Relaxed structures from a DFT study of N on C's site next to a vacancy of C in SiC (P63mc); 4H polytype, on the hexagonal site of C and the quasi-cubic site of C

They can include metastable forms, forms that only their symmetry keeps from distorting, and reference structures, such as a clean host or a free molecule. Many lattices were held, and may come from another functional. Learned potentials proposed many of the starting structures, and made any amorphous part.

A supercell with the defect (78 C, 1 N and 80 Si atoms, net moment 1 μB), relaxed in HSE06:
159
Lattice="-6.1558 10.6622 0 7.6948 -2.6655 -10.0772 -12.3116 -5.3311 0" pbc="T T T"
Si 1.537 -2.668 -10.075
Si 4.61 -2.681 -10.071
Si -0.004 0 -10.075
Si 3.079 0.002 -10.071
Si 6.155 -0.005 -10.076
Si -1.585 2.649 -10.064
Si 1.526 2.669 -10.073
Si -3.114 5.297 -10.065
Si -0.012 5.321 -10.071
C -6.154 -5.334 -8.189
C -3.073 -5.327 -8.191
C -4.613 -2.665 -8.19
C -1.538 -2.664 -8.19
C 1.544 -2.66 -8.185
C 4.62 -2.686 -8.183
C -7.675 -2.619 -8.187
C -9.205 0.02 -8.199
C -3.063 -0.03 -8.198
C 0.002 0.004 -8.185
C 3.086 0.015 -8.185
C -6.063 0.088 -8.224
C -10.727 2.662 -8.188
C -7.574 2.704 -8.226
C -1.607 2.651 -8.169
C 1.526 2.677 -8.185
C -3.125 5.275 -8.17
C -0.007 5.322 -8.181
C -6.173 5.362 -8.199
Si -5.681 2.055 -8.047
Si -4.606 -6.22 -7.567
Si -3.077 -3.553 -7.56
Si -6.152 -3.548 -7.567
Si 0.001 -3.539 -7.556
Si -4.608 -0.882 -7.569
Si -1.529 -0.894 -7.556
Si 1.545 -0.879 -7.56
Si 4.617 -0.894 -7.564
Si -7.633 -0.806 -7.577
Si -9.134 1.793 -7.578
Si -0.023 1.778 -7.55
Si 3.085 1.804 -7.563
Si -7.683 4.45 -7.569
Si 1.553 4.457 -7.561
Si -3.092 7.083 -7.553
Si 0.023 7.101 -7.562
Si -3.132 1.704 -7.485
Si -4.709 4.43 -7.485
Si -1.561 4.427 -7.545
C -7.695 -6.222 -5.675
C -3.078 -3.553 -5.661
C -9.227 -3.535 -5.673
C -6.153 -3.548 -5.675
C -10.761 -0.879 -5.667
C -4.623 -0.864 -5.662
C -1.541 -0.889 -5.659
C 1.537 -0.884 -5.669
C -7.662 -0.839 -5.68
C -12.293 1.775 -5.671
C -9.176 1.784 -5.68
C -0.008 1.781 -5.657
C -10.765 4.443 -5.674
C -7.676 4.428 -5.663
C -1.545 4.439 -5.651
C -6.158 7.111 -5.659
C -3.083 7.097 -5.665
C -3.095 1.765 -5.605
C -4.637 4.435 -5.605
N -6.135 1.791 -5.455
Si -6.152 -5.329 -5.06
Si -7.681 -2.633 -5.065
Si -9.217 0.012 -5.05
Si 3.079 0.008 -5.059
Si -10.739 2.664 -5.064
Si -1.535 7.992 -5.058
Si -10.77 -2.657 -5.045
Si -4.622 -2.659 -5.038
Si -1.541 -2.665 -5.032
Si -12.306 0.001 -5.043
Si -6.141 0.044 -5.023
Si -3.075 -0.012 -5.012
Si -0.001 0.001 -5.038
Si -7.651 2.659 -5.023
Si -4.637 2.655 -4.99
Si -1.542 2.666 -5.017
Si -9.23 5.326 -5.038
Si -6.165 5.343 -5.013
Si -3.081 5.328 -5.02
Si -4.616 8 -5.04
C -9.243 -5.331 -3.18
C -10.773 -2.663 -3.157
C -7.693 -2.645 -3.185
C -12.309 -0.002 -3.154
C -9.227 0.004 -3.159
C -13.856 2.656 -3.179
C -10.755 2.656 -3.184
C -12.321 5.325 -3.179
C -4.619 7.997 -3.151
C -4.624 -2.674 -3.143
C -6.15 0.002 -3.138
C -3.081 -0.012 -3.127
C -0.004 -0.003 -3.15
C -7.69 2.67 -3.138
C -4.612 2.668 -3.115
C -1.539 2.664 -3.132
C -9.244 5.329 -3.143
C -6.166 5.335 -3.129
C -3.08 5.329 -3.137
C -7.701 7.992 -3.14
Si -7.709 -4.425 -2.581
Si -12.304 3.532 -2.581
Si -10.775 -4.442 -2.531
Si -12.308 -1.777 -2.517
Si -9.231 -1.773 -2.532
Si -6.157 -1.776 -2.522
Si -3.087 -1.79 -2.503
Si -13.848 0.887 -2.526
Si -10.768 0.887 -2.531
Si -7.692 0.89 -2.513
Si -4.614 0.887 -2.497
Si -1.539 0.883 -2.508
Si -15.385 3.558 -2.538
Si -9.235 3.552 -2.521
Si -6.156 3.559 -2.499
Si -3.074 3.557 -2.5
Si -10.797 6.205 -2.514
Si -7.709 6.218 -2.503
Si -4.619 6.223 -2.512
Si -6.158 8.883 -2.517
C -12.303 3.497 -0.723
C -13.894 6.256 -0.723
C -10.783 -4.441 -0.637
C -12.311 -1.779 -0.622
C -9.236 -1.772 -0.633
C -6.162 -1.777 -0.624
C -13.852 0.88 -0.633
C -10.77 0.882 -0.633
C -7.694 0.889 -0.618
C -4.617 0.887 -0.607
C -1.543 0.878 -0.613
C -9.239 3.547 -0.623
C -15.378 3.561 -0.641
C -6.158 3.557 -0.609
C -3.077 3.557 -0.609
C -10.837 6.182 -0.592
C -7.725 6.21 -0.606
C -4.623 6.223 -0.618
C -9.256 8.861 -0.605
C -6.161 8.879 -0.62
Si -12.448 5.252 -0.082
Si -10.772 -2.667 -0.007
Si -7.703 -2.667 -0.022
Si -15.389 0.008 0.001
Si -12.312 -0.002 -0.006
Si -9.235 -0.002 -0.005
Si -16.919 2.673 -0.009
Si -13.831 2.662 -0.034
Si -10.779 2.658 -0.023
Si -15.383 5.35 -0.036
Si -6.151 10.658 -0.001
